Relaxed structures from a DFT study of Si on Ga's site next to interstitial O in InGaZnO4 (P2/m)

They can include metastable forms and reference structures, such as a clean host or a free molecule. Learned potentials proposed many of the starting structures, and made any amorphous part.

A periodic cell (Ga23In24O97SiZn24, charge -1), relaxed in DD-r2SCAN (24.7% exact exchange):
169
Lattice="-9.4467 3.2725 -8.5453 -1.9887 -9.8174 8.5453 -7.7065 6.545 8.5453" pbc="T T T"
O -11.358 5.006 -5.35
O -8.581 3.272 -5.31
In -10.423 -0.038 -4.253
In -7.592 1.631 -4.294
In -10.439 3.293 -4.295
O -6.633 0.009 -3.254
O -12.313 3.25 -3.315
O -9.509 1.639 -3.173
O -9.49 -1.651 -3.142
Zn -12.368 -0.006 -1.303
Zn -6.599 -0.014 -1.27
Zn -12.352 3.272 -1.316
Zn -6.67 3.294 -1.31
Zn -12.343 6.53 -1.294
Ga -9.49 -1.642 -1.208
Ga -9.487 1.64 -1.234
Ga -3.792 1.655 -1.157
Ga -9.488 4.902 -1.236
Ga -15.175 8.176 -1.203
O -10.396 3.269 -1.058
O -10.396 -3.282 -1.005
O -10.392 0.002 -1.036
O -7.653 -1.648 -0.918
O -4.625 -0.07 -0.879
O -13.387 1.646 -0.937
O -7.653 1.63 -0.919
O -13.38 4.898 -0.918
O -3.396 -2.096 0.745
O -0.56 -0.982 0.673
O -3.945 1.928 0.822
O -9.47 -1.639 0.913
O -9.477 1.647 0.921
O -15.227 4.944 0.894
O -9.497 4.902 0.904
O -15.08 8.121 0.918
O -9.481 -4.924 0.959
O -12.506 -3.271 1.035
O -12.466 0.006 1.003
O -6.692 -0.008 1.015
O -12.452 3.277 1.034
O -6.809 3.311 1.029
O -12.414 6.523 1.042
O -6.734 -3.281 1.061
Ga -7.644 -4.918 1.232
Ga -13.384 -1.621 1.227
Ga -7.622 -1.631 1.21
Ga -13.369 1.646 1.202
Ga -7.628 1.619 1.209
Ga -13.39 4.913 1.206
Zn -10.416 -6.62 1.266
Zn -4.765 -3.363 1.274
Zn -10.515 -3.286 1.288
Zn -10.491 0.002 1.283
Zn -4.593 0.051 1.27
Zn -16.314 6.623 1.253
Si -1.917 -1.587 1.387
Zn -10.486 3.279 1.37
O -2.588 -0.043 1.478
O -1.87 -1.742 3.093
O -7.648 -1.631 3.139
O -13.374 1.63 3.129
O -7.633 1.62 3.129
O -13.413 4.914 3.12
O -7.636 -4.934 3.164
O -4.798 -3.268 3.249
O -13.385 -1.613 3.155
O -4.824 -0.011 3.248
O -7.683 4.915 3.215
O -13.337 8.184 3.186
O -10.538 -3.259 3.258
O -10.542 0.001 3.252
O -16.277 3.285 3.253
O -10.52 3.316 3.337
O -4.825 3.297 3.299
O -16.264 6.544 3.254
O -10.514 6.494 3.379
In -9.572 -4.906 4.235
In -6.707 -3.268 4.23
In -9.561 -1.635 4.249
In -15.297 1.641 4.232
In -9.564 1.629 4.25
In -12.452 3.263 4.234
In -3.849 -4.916 4.288
In -12.418 -3.246 4.297
In -15.289 -1.625 4.315
In -3.859 -1.64 4.257
In -12.428 0.005 4.268
In -6.705 0.006 4.251
In -3.848 1.641 4.262
In -6.711 3.272 4.279
In -15.291 4.913 4.254
In -12.449 6.536 4.273
In -6.707 -6.552 4.371
In -9.603 4.897 4.606
O -8.644 -6.55 5.248
O -8.593 -3.274 5.244
O -14.348 3.262 5.235
O -2.886 -6.546 5.319
O -14.321 -3.273 5.279
O -2.876 -3.252 5.265
O -14.318 0.027 5.263
O -8.594 -0.016 5.255
O -8.538 3.154 5.278
O -11.472 -4.917 5.37
O -5.748 -4.856 5.369
O -11.467 -1.629 5.376
O -5.762 -1.631 5.37
O -11.489 1.621 5.37
O -5.741 1.624 5.389
O -17.179 1.661 5.373
O -11.704 4.889 5.377
O -5.767 -8.221 5.464
O -9.692 4.854 6.963
Zn -8.65 -3.271 7.219
Zn -14.35 0 7.242
Zn -8.654 0.004 7.229
Zn -14.37 3.261 7.199
Zn -2.938 -6.599 7.294
O -6.698 -6.482 7.347
Ga -5.775 -4.873 7.306
Ga -11.486 -1.66 7.316
Ga -5.776 -1.615 7.298
Ga -17.179 1.646 7.294
Ga -11.501 1.592 7.303
Ga -5.776 1.65 7.325
Zn -8.652 3.267 7.298
Ga -11.478 4.813 7.319
Zn -8.593 6.435 7.358
O -12.375 -3.288 7.468
O -6.686 -3.238 7.502
O -18.006 0.017 7.48
O -12.392 -0.042 7.483
O -6.685 0.011 7.501
O -12.444 3.195 7.492
O -6.68 3.284 7.524
O -9.658 -4.891 7.598
O -3.94 -4.917 7.612
O -15.322 -1.651 7.587
O -9.659 -1.638 7.63
O -15.361 1.639 7.646
O -9.677 1.623 7.627
O -3.915 -8.265 7.754
O -5.767 -4.841 9.436
O -11.486 -1.686 9.483
O -5.756 -1.603 9.457
O -11.504 1.521 9.474
O -8.758 -3.275 9.595
O -14.438 -0.01 9.572
O -8.756 0.004 9.576
O -8.865 3.28 9.624
Ga -4.125 -8.11 9.808
Zn -6.791 -3.22 9.841
Ga -15.285 -1.661 9.8
Ga -9.652 -1.632 9.782
Zn -6.788 0.038 9.831
Ga -9.689 1.631 9.784
Zn -6.888 -6.359 9.901
Ga -9.685 -4.887 9.851
Zn -12.501 -0.069 9.904
Zn -12.463 -3.316 9.962
O -9.651 -1.628 11.707
O -9.662 1.609 11.73
O -6.82 -3.278 11.815
O -12.542 -0.035 11.878
In -8.7 -3.276 12.835
In -8.71 -0.012 12.825
In -11.552 -1.655 12.873
O -7.746 -4.917 13.947
O -10.518 -3.195 13.877

A periodic cell (Ga23In24O97SiZn24, charge +1), relaxed in r2SCAN:
169
Lattice="-9.5138 3.2959 -8.5977 -2.0024 -9.8877 8.5977 -7.7605 6.5918 8.5977" pbc="T T T"
O -11.515 5.028 -5.473
O -8.621 3.258 -5.293
In -10.608 -0.071 -4.504
In -10.61 3.368 -4.504
In -7.554 1.644 -4.367
O -6.632 0.003 -3.296
O -10.27 1.648 -3.321
O -12.448 3.344 -3.31
O -9.608 -1.597 -3.188
O -9.008 1.646 -2.633
Zn -12.402 0.039 -1.352
Ga -9.547 -1.593 -1.257
Zn -6.686 0.004 -1.319
Zn -12.405 3.264 -1.345
Zn -6.669 3.288 -1.31
Ga -9.543 4.882 -1.254
Zn -12.45 6.579 -1.307
Ga -3.805 1.651 -1.244
Ga -15.323 8.251 -1.229
O -10.462 -3.247 -1.054
O -4.732 0.017 -1.056
O -10.332 0.199 -1.006
O -10.333 3.092 -1.007
O -7.712 -1.62 -0.938
O -13.455 1.65 -0.94
Si -9.443 1.646 -0.928
O -13.449 4.913 -0.929
O -7.749 1.646 -0.75
O -9.573 -4.925 0.921
O -3.842 -1.652 0.861
O -9.565 -1.612 0.893
O -9.517 1.646 0.888
O -3.807 1.646 0.905
O -15.298 4.946 0.924
O -9.553 4.894 0.89
O -15.305 8.249 0.94
O -12.535 -3.274 1
O -6.819 -3.289 1.027
O -12.507 0.015 1.002
O -12.51 3.293 1.002
O -12.538 6.583 1.013
O -6.781 -0.012 1.066
O -1.043 0.015 1.073
O -6.765 3.299 1.061
Ga -7.722 -4.944 1.229
Ga -13.44 -1.628 1.217
Ga -7.715 -1.644 1.246
Ga -1.984 -1.645 1.166
Ga -13.442 1.653 1.222
Ga -13.447 4.936 1.222
Zn -10.575 -6.585 1.294
Zn -10.57 -3.274 1.314
Zn -4.839 -3.299 1.305
Zn -4.806 -0.002 1.326
Ga -7.63 1.646 1.332
Zn -16.324 6.597 1.29
Zn -10.576 -0.011 1.387
Zn -10.578 3.303 1.386
O -2.081 -1.648 3.078
O -13.423 8.229 3.149
O -7.732 -4.958 3.171
O -13.455 -1.626 3.162
O -7.738 -1.648 3.185
O -13.456 1.656 3.165
O -7.73 1.651 3.219
O -13.462 4.936 3.167
O -7.723 4.938 3.176
O -10.623 -3.306 3.3
O -4.884 -3.3 3.278
O -10.603 0.01 3.327
O -4.882 0.011 3.299
O -16.389 3.319 3.288
O -10.607 3.27 3.325
O -4.872 3.315 3.294
O -16.382 6.628 3.297
O -10.6 6.566 3.272
In -6.747 -6.593 4.292
In -9.654 -4.966 4.321
In -3.917 -4.963 4.295
In -12.526 -3.281 4.312
In -6.777 -3.306 4.292
In -9.644 -1.663 4.334
In -15.395 -1.631 4.291
In -3.906 -1.649 4.315
In -12.525 0.005 4.314
In -6.766 -0.01 4.331
In -15.401 1.66 4.284
In -3.918 1.674 4.312
In -12.528 3.296 4.321
In -6.762 3.312 4.326
In -9.634 4.94 4.319
In -15.408 4.96 4.307
In -12.493 6.578 4.293
In -9.645 1.642 4.387
O -8.636 -6.612 5.313
O -2.914 -6.605 5.304
O -14.426 -3.273 5.31
O -8.67 -3.32 5.321
O -2.935 -3.343 5.281
O -14.429 0.016 5.306
O -8.661 -0.016 5.343
O -14.44 3.306 5.306
O -8.658 3.305 5.34
O -5.793 -8.245 5.414
O -11.611 -4.993 5.414
O -5.822 -4.948 5.425
O -11.576 -1.654 5.435
O -5.821 -1.661 5.432
O -17.33 1.65 5.425
O -11.584 1.642 5.444
O -5.829 1.661 5.441
O -11.559 4.937 5.433
Zn -2.932 -6.569 7.283
Zn -8.692 -3.313 7.302
Zn -14.467 0.004 7.288
Zn -8.693 -0.02 7.323
Zn -14.475 3.298 7.292
Zn -8.691 3.297 7.314
Zn -8.694 6.601 7.276
Ga -5.789 -4.933 7.366
Ga -11.575 -1.679 7.378
Ga -5.798 -1.648 7.375
Ga -11.593 1.637 7.384
Ga -5.794 1.645 7.381
Ga -17.334 1.671 7.367
Ga -11.591 4.942 7.374
O -12.505 3.288 7.544
O -6.711 -6.585 7.564
O -12.468 -3.354 7.558
O -6.716 -3.294 7.58
O -18.243 0.012 7.581
O -12.491 -0.027 7.567
O -6.709 -0.001 7.573
O -6.713 3.301 7.586
O -3.954 -8.231 7.676
O -9.707 -4.979 7.661
O -3.931 -4.903 7.659
O -15.477 -1.655 7.676
O -9.725 -1.673 7.67
O -9.728 1.647 7.67
O -15.489 1.652 7.675
O -9.721 4.954 7.687
O -5.773 -4.939 9.511
O -11.561 -1.671 9.513
O -5.775 -1.644 9.52
O -11.58 1.645 9.493
O -8.795 -3.316 9.62
O -14.56 0.007 9.617
O -8.788 -0.02 9.592
O -8.802 3.284 9.652
Ga -3.956 -8.21 9.774
Ga -9.704 -4.957 9.836
Ga -15.451 -1.651 9.8
Ga -9.708 -1.665 9.818
Ga -9.724 1.623 9.772
Zn -6.789 -6.58 9.911
Zn -12.567 -3.327 9.887
Zn -6.809 -3.295 9.89
Zn -12.585 -0.015 9.886
Zn -6.811 0 9.904
O -9.761 1.572 11.714
O -9.707 -1.655 11.757
O -6.861 -3.285 11.872
O -12.622 -0.013 11.866
In -8.761 -3.293 12.887
In -11.637 -1.657 12.874
In -8.771 -0.011 12.914
O -10.659 -3.294 13.905
O -7.813 -4.927 14.028

A periodic cell (Ga23In24O97SiZn24, charge -1), relaxed in r2SCAN:
169
Lattice="-9.5138 3.2959 -8.5977 -2.0024 -9.8877 8.5977 -7.7605 6.5918 8.5977" pbc="T T T"
O -11.435 5.036 -5.387
O -8.641 3.295 -5.348
In -10.495 -0.039 -4.277
In -7.644 1.642 -4.32
In -10.511 3.315 -4.316
O -6.677 0.009 -3.265
O -12.4 3.273 -3.327
O -9.556 -1.665 -3.156
O -9.575 1.65 -3.188
Zn -12.457 -0.007 -1.308
Zn -6.643 -0.016 -1.276
Zn -12.439 3.295 -1.32
Zn -6.719 3.32 -1.313
Zn -12.43 6.576 -1.3
Ga -9.558 -1.655 -1.21
Ga -9.555 1.652 -1.236
Ga -3.821 1.667 -1.163
Ga -9.557 4.939 -1.24
Ga -15.283 8.235 -1.209
O -10.474 3.293 -1.061
O -10.476 -3.307 -1.005
O -10.471 0.002 -1.037
O -7.703 -1.66 -0.92
O -4.66 -0.075 -0.875
O -7.703 1.641 -0.92
O -13.479 1.658 -0.941
O -13.47 4.933 -0.922
O -3.4 -2.137 0.738
O -0.574 -0.969 0.679
O -3.975 1.948 0.825
O -9.54 -1.652 0.916
O -9.548 1.66 0.923
O -9.569 4.937 0.908
O -15.334 4.977 0.897
O -15.194 8.18 0.925
O -9.55 -4.961 0.962
O -12.59 -3.299 1.034
O -12.549 0.004 1.003
O -6.735 -0.008 1.016
O -12.533 3.298 1.034
O -6.851 3.335 1.03
O -12.497 6.57 1.044
O -6.776 -3.305 1.065
Ga -7.696 -4.954 1.238
Ga -13.477 -1.636 1.229
Ga -7.675 -1.644 1.214
Ga -7.683 1.631 1.213
Ga -13.461 1.657 1.205
Ga -13.48 4.947 1.21
Zn -10.494 -6.663 1.272
Zn -4.797 -3.385 1.277
Zn -10.591 -3.312 1.291
Zn -10.565 0.001 1.288
Zn -4.643 0.064 1.279
Zn -16.421 6.662 1.262
Si -1.933 -1.595 1.396
Zn -10.56 3.302 1.377
O -2.637 -0.051 1.487
O -1.881 -1.755 3.11
O -13.469 1.64 3.144
O -7.689 1.631 3.144
O -13.506 4.947 3.136
O -7.689 -4.97 3.182
O -13.481 -1.627 3.169
O -7.704 -1.641 3.155
O -7.74 4.951 3.231
O -13.431 8.244 3.203
O -10.613 -3.283 3.27
O -4.83 -3.289 3.26
O -10.616 0.001 3.265
O -4.863 -0.009 3.265
O -16.392 3.309 3.266
O -4.858 3.319 3.313
O -16.375 6.589 3.271
O -10.593 3.34 3.351
O -10.586 6.541 3.392
In -9.639 -4.941 4.259
In -3.875 -4.95 4.313
In -12.505 -3.27 4.322
In -6.754 -3.29 4.255
In -3.886 -1.65 4.282
In -15.396 -1.637 4.339
In -9.629 -1.647 4.274
In -12.515 0.005 4.295
In -6.755 0.007 4.283
In -9.632 1.641 4.275
In -15.405 1.652 4.258
In -3.874 1.651 4.289
In -12.539 3.286 4.26
In -6.758 3.295 4.302
In -15.397 4.947 4.283
In -12.536 6.583 4.297
In -6.754 -6.599 4.404
In -9.668 4.932 4.632
O -8.708 -6.596 5.289
O -14.422 -3.297 5.317
O -8.654 -3.297 5.283
O -2.896 -3.274 5.304
O -14.419 0.026 5.302
O -8.658 -0.016 5.296
O -8.595 3.173 5.316
O -14.449 3.284 5.274
O -2.906 -6.592 5.359
O -11.55 -4.951 5.407
O -5.786 -4.886 5.404
O -11.548 -1.641 5.411
O -5.803 -1.644 5.407
O -11.569 1.633 5.407
O -5.781 1.638 5.426
O -17.299 1.673 5.409
O -11.786 4.923 5.413
O -5.806 -8.283 5.5
O -9.753 4.889 7
Zn -14.473 3.284 7.245
Zn -2.962 -6.65 7.343
Zn -8.712 -3.293 7.265
Ga -5.818 -1.626 7.348
Zn -14.452 0 7.289
Zn -8.717 0.007 7.279
Ga -17.301 1.656 7.344
Zn -8.711 3.292 7.345
O -6.751 -6.527 7.382
Ga -5.817 -4.907 7.353
Ga -11.569 -1.671 7.365
Ga -11.584 1.604 7.353
Ga -5.816 1.662 7.373
Ga -11.554 4.845 7.367
Zn -8.652 6.481 7.401
O -12.468 -3.311 7.518
O -18.138 0.016 7.53
O -12.485 -0.042 7.532
O -12.539 3.218 7.542
O -6.74 -3.26 7.553
O -15.428 -1.663 7.64
O -6.737 0.012 7.551
O -6.73 3.308 7.575
O -3.965 -4.953 7.662
O -9.724 -4.924 7.654
O -9.725 -1.648 7.68
O -9.742 1.639 7.677
O -15.466 1.65 7.696
O -3.94 -8.33 7.803
O -5.811 -4.876 9.489
O -11.57 -1.697 9.537
O -5.799 -1.615 9.511
O -11.586 1.532 9.529
O -8.815 -3.296 9.65
O -14.534 -0.011 9.625
O -8.812 0.007 9.627
O -8.908 3.308 9.677
Ga -9.719 -1.64 9.837
Ga -9.752 1.649 9.837
Ga -4.152 -8.179 9.864
Ga -9.753 -4.92 9.903
Zn -6.839 -3.242 9.896
Ga -15.394 -1.672 9.855
Zn -6.835 0.037 9.889
Zn -6.937 -6.4 9.96
Zn -12.551 -3.338 10.02
Zn -12.588 -0.069 9.964
O -9.719 -1.637 11.774
O -9.728 1.623 11.797
O -6.866 -3.301 11.878
O -12.631 -0.033 11.946
In -8.76 -3.298 12.909
In -8.771 -0.011 12.904
In -11.632 -1.665 12.95
O -7.799 -4.951 14.034
O -10.589 -3.214 13.968

A periodic cell (Ga23In24O97SiZn24, charge +2, net moment 1 μB), relaxed in HSEsol:
169
Lattice="-9.4319 3.2695 -8.5301 -1.9852 -9.8084 8.5301 -7.6937 6.5389 8.5301" pbc="T T T"
O -11.447 5.039 -5.451
O -8.566 3.217 -5.252
In -10.537 -0.11 -4.581
In -10.542 3.381 -4.598
In -7.44 1.63 -4.438
O -6.606 0.03 -3.287
O -12.275 3.306 -3.318
O -9.54 -1.553 -3.181
O -10.208 1.639 -3.215
O -9.046 1.633 -2.662
Ga -9.464 -1.587 -1.255
Zn -12.3 0.037 -1.347
Zn -6.634 0.003 -1.314
Zn -12.301 3.241 -1.348
Zn -6.619 3.258 -1.308
Ga -9.462 4.848 -1.256
Zn -12.344 6.524 -1.296
Ga -3.78 1.638 -1.237
Ga -15.194 8.186 -1.232
O -10.369 -3.22 -1.064
O -4.7 0.014 -1.058
O -10.231 0.204 -0.995
O -13.328 1.639 -0.951
O -10.234 3.056 -0.994
O -7.647 -1.606 -0.934
O -13.328 4.865 -0.932
Si -9.39 1.631 -0.791
O -7.725 1.63 -0.773
O -9.493 -4.88 0.915
O -9.485 -1.599 0.883
O -3.808 -1.633 0.866
O -9.442 1.631 0.942
O -3.79 1.638 0.879
O -15.164 4.902 0.917
O -9.473 4.852 0.874
O -6.761 -3.26 1.034
O -12.424 -3.235 0.976
O -12.399 0.019 0.99
O -12.403 3.267 0.999
O -6.715 3.261 1.035
O -12.426 6.522 0.994
O -15.168 8.182 0.966
Ga -1.965 -1.63 1.144
O -6.728 -0.005 1.051
O -1.048 0.028 1.131
Ga -7.655 -4.904 1.221
Ga -13.326 -1.609 1.215
Ga -7.65 -1.63 1.243
Ga -13.322 1.642 1.228
Ga -13.33 4.896 1.223
Zn -10.485 -6.528 1.256
Zn -4.797 -3.273 1.301
Zn -10.48 -3.247 1.315
Zn -4.766 0.003 1.325
Zn -16.183 6.539 1.255
Zn -10.501 -0.042 1.42
Ga -7.55 1.631 1.359
Zn -10.501 3.307 1.414
O -13.338 -1.605 3.143
O -2.033 -1.639 3.063
O -7.657 4.888 3.149
O -13.265 8.159 3.111
O -7.671 -4.927 3.155
O -7.669 -1.629 3.168
O -13.338 1.644 3.153
O -7.656 1.634 3.218
O -13.351 4.903 3.156
O -10.537 -3.284 3.286
O -4.825 -3.274 3.267
O -10.513 0.007 3.33
O -4.83 0.014 3.289
O -10.518 3.242 3.325
O -16.253 3.298 3.274
O -4.836 3.292 3.273
O -10.51 6.507 3.253
O -16.261 6.587 3.272
In -6.685 -6.537 4.27
In -9.577 -4.927 4.291
In -3.883 -4.929 4.273
In -6.718 -3.279 4.251
In -12.421 -3.243 4.29
In -9.56 -1.653 4.315
In -15.263 -1.615 4.252
In -3.87 -1.636 4.285
In -12.421 0.007 4.3
In -6.704 -0.013 4.316
In -15.27 1.646 4.253
In -3.887 1.669 4.289
In -12.424 3.27 4.303
In -6.702 3.288 4.3
In -15.281 4.92 4.28
In -9.549 4.9 4.285
In -12.38 6.52 4.274
In -9.563 1.627 4.371
O -2.844 -3.303 5.213
O -8.593 -6.588 5.251
O -2.892 -6.556 5.26
O -11.528 -4.986 5.348
O -8.592 -3.301 5.273
O -14.308 -3.244 5.266
O -14.313 0.015 5.264
O -8.584 -0.018 5.305
O -14.322 3.284 5.265
O -8.582 3.281 5.297
O -5.744 -8.18 5.368
O -5.77 -4.902 5.377
O -5.759 -1.652 5.386
O -11.475 -1.643 5.393
O -17.183 1.627 5.38
O -11.486 1.633 5.407
O -5.771 1.649 5.402
O -11.456 4.899 5.395
Zn -2.907 -6.514 7.225
Zn -8.615 -3.287 7.242
Zn -14.344 0.007 7.232
Zn -14.35 3.271 7.238
Zn -8.618 3.27 7.247
Zn -8.62 6.551 7.19
Ga -5.742 -4.891 7.308
Ga -11.476 -1.666 7.323
Ga -5.743 -1.636 7.32
Zn -8.616 -0.025 7.271
Ga -11.499 1.624 7.331
Ga -5.741 1.628 7.328
Ga -17.185 1.657 7.308
Ga -11.493 4.905 7.321
O -6.662 -6.53 7.482
O -12.359 -3.332 7.481
O -6.657 -3.265 7.519
O -18.093 0.008 7.538
O -12.384 -0.029 7.499
O -6.646 -0.003 7.507
O -12.397 3.268 7.489
O -6.657 3.277 7.539
O -3.92 -8.173 7.621
O -9.627 -4.943 7.587
O -3.897 -4.857 7.581
O -9.641 -1.665 7.612
O -15.351 -1.642 7.621
O -15.357 1.641 7.62
O -9.642 1.639 7.616
O -9.628 4.92 7.643
O -5.722 -4.905 9.427
O -11.465 -1.66 9.435
O -5.716 -1.631 9.44
O -11.49 1.629 9.409
O -8.719 -3.299 9.545
O -14.432 0.011 9.537
O -8.707 -0.03 9.509
O -8.736 3.249 9.622
Ga -3.935 -8.124 9.672
Ga -9.624 -1.659 9.737
Ga -15.304 -1.639 9.702
Ga -9.648 1.591 9.674
Zn -6.736 -6.523 9.839
Ga -9.623 -4.921 9.757
Zn -12.458 -3.301 9.815
Zn -6.747 -3.269 9.809
Zn -12.478 -0.017 9.816
Zn -6.75 -0.006 9.833
O -9.702 1.514 11.605
O -9.624 -1.645 11.664
O -6.798 -3.257 11.778
O -12.515 -0.012 11.783
In -8.684 -3.27 12.766
In -11.537 -1.645 12.762
In -8.697 -0.024 12.823
O -10.564 -3.267 13.779
O -7.749 -4.884 13.913

A periodic cell (Ga23In24O97SiZn24, charge +1), relaxed in HSEsol:
169
Lattice="-9.4319 3.2695 -8.5301 -1.9852 -9.8084 8.5301 -7.6937 6.5389 8.5301" pbc="T T T"
O -11.415 4.985 -5.426
O -8.548 3.23 -5.244
In -10.518 -0.069 -4.465
In -10.52 3.34 -4.466
In -7.487 1.631 -4.332
O -6.576 0.002 -3.275
O -10.167 1.635 -3.294
O -12.343 3.316 -3.29
O -9.525 -1.586 -3.168
O -8.94 1.633 -2.619
Zn -12.296 0.04 -1.345
Zn -6.63 0.004 -1.311
Zn -12.3 3.237 -1.338
Zn -6.614 3.262 -1.304
Zn -12.344 6.525 -1.301
Ga -9.465 -1.582 -1.249
Ga -3.772 1.638 -1.236
Ga -9.461 4.845 -1.246
Ga -15.191 8.184 -1.221
O -4.69 0.016 -1.051
O -10.372 -3.222 -1.049
O -10.246 0.193 -1.004
O -10.247 3.073 -1.004
O -7.644 -1.608 -0.928
O -13.339 1.636 -0.93
Si -9.361 1.633 -0.922
O -13.332 4.873 -0.92
O -7.678 1.634 -0.745
O -9.491 -4.887 0.913
O -9.484 -1.599 0.885
O -3.808 -1.639 0.855
O -9.438 1.633 0.878
O -3.775 1.634 0.896
O -15.169 4.907 0.916
O -9.472 4.856 0.882
O -15.174 8.182 0.932
O -6.76 -3.264 1.023
O -12.428 -3.247 0.997
O -12.402 0.015 1
O -12.405 3.266 1
O -12.431 6.53 1.01
O -6.725 -0.012 1.061
O -1.034 0.015 1.068
O -6.709 3.273 1.057
Ga -7.654 -4.905 1.22
Ga -13.325 -1.615 1.21
Ga -7.648 -1.632 1.238
Ga -1.965 -1.632 1.16
Ga -13.328 1.64 1.216
Ga -13.332 4.896 1.215
Zn -10.483 -6.533 1.288
Zn -4.797 -3.272 1.298
Zn -10.479 -3.248 1.306
Zn -4.764 -0.002 1.317
Ga -7.565 1.633 1.323
Zn -16.183 6.544 1.285
Zn -10.486 -0.011 1.379
Zn -10.487 3.277 1.378
O -13.34 -1.613 3.142
O -2.059 -1.635 3.059
O -13.341 1.642 3.145
O -13.347 4.897 3.146
O -13.307 8.163 3.129
O -7.665 -4.918 3.15
O -7.671 -1.635 3.163
O -7.665 1.637 3.197
O -7.656 4.899 3.155
O -10.531 -3.28 3.279
O -4.842 -3.274 3.258
O -10.512 0.01 3.306
O -4.841 0.011 3.277
O -10.515 3.244 3.304
O -16.247 3.293 3.269
O -4.83 3.289 3.273
O -10.508 6.514 3.253
O -16.242 6.576 3.279
In -6.689 -6.54 4.259
In -9.571 -4.925 4.285
In -3.883 -4.923 4.261
In -12.418 -3.254 4.277
In -6.719 -3.279 4.259
In -15.263 -1.619 4.258
In -9.561 -1.649 4.299
In -3.872 -1.636 4.279
In -12.417 0.004 4.28
In -6.708 -0.01 4.296
In -15.269 1.646 4.252
In -3.885 1.66 4.277
In -12.421 3.269 4.287
In -6.704 3.286 4.292
In -15.276 4.92 4.274
In -9.551 4.9 4.284
In -12.385 6.524 4.259
In -9.562 1.629 4.352
O -2.911 -3.314 5.234
O -8.562 -6.557 5.265
O -2.889 -6.551 5.256
O -8.596 -3.294 5.272
O -14.303 -3.248 5.262
O -14.306 0.015 5.259
O -8.587 -0.016 5.294
O -14.316 3.28 5.259
O -8.584 3.278 5.292
O -5.744 -8.179 5.367
O -11.51 -4.951 5.366
O -5.771 -4.909 5.379
O -11.476 -1.641 5.387
O -5.771 -1.647 5.385
O -17.181 1.637 5.378
O -11.484 1.629 5.396
O -5.779 1.647 5.393
O -11.459 4.897 5.385
Zn -2.907 -6.517 7.223
Zn -8.617 -3.286 7.24
Zn -14.343 0.003 7.228
Zn -14.35 3.271 7.232
Zn -8.619 6.548 7.216
Ga -5.739 -4.894 7.307
Ga -11.475 -1.665 7.317
Ga -5.749 -1.635 7.314
Zn -8.619 -0.019 7.262
Ga -11.492 1.624 7.324
Ga -5.744 1.632 7.321
Ga -17.185 1.657 7.308
Zn -8.616 3.27 7.253
Ga -11.49 4.903 7.314
O -6.653 -6.532 7.5
O -12.36 -3.327 7.494
O -6.657 -3.268 7.515
O -18.085 0.011 7.517
O -12.382 -0.026 7.503
O -6.651 -0.001 7.509
O -12.395 3.262 7.481
O -6.655 3.274 7.523
O -3.919 -8.165 7.617
O -9.623 -4.938 7.603
O -3.896 -4.864 7.6
O -9.64 -1.659 7.611
O -15.343 -1.642 7.617
O -15.355 1.638 7.616
O -9.643 1.634 7.611
O -9.635 4.914 7.627
O -5.725 -4.899 9.435
O -11.462 -1.657 9.436
O -5.728 -1.631 9.444
O -11.481 1.632 9.417
O -8.719 -3.289 9.549
O -14.434 0.007 9.545
O -8.713 -0.019 9.522
O -8.726 3.258 9.58
Ga -3.922 -8.145 9.699
Ga -9.624 -1.651 9.742
Ga -15.318 -1.639 9.724
Ga -9.639 1.611 9.697
Zn -6.731 -6.527 9.835
Ga -9.621 -4.916 9.76
Zn -12.459 -3.299 9.813
Zn -6.75 -3.269 9.816
Zn -12.476 -0.014 9.812
Zn -6.753 0 9.829
O -9.676 1.562 11.626
O -9.624 -1.641 11.669
O -6.802 -3.259 11.786
O -12.512 -0.013 11.779
In -8.685 -3.267 12.785
In -11.536 -1.644 12.774
In -8.695 -0.011 12.811
O -10.568 -3.267 13.789
O -7.746 -4.888 13.914
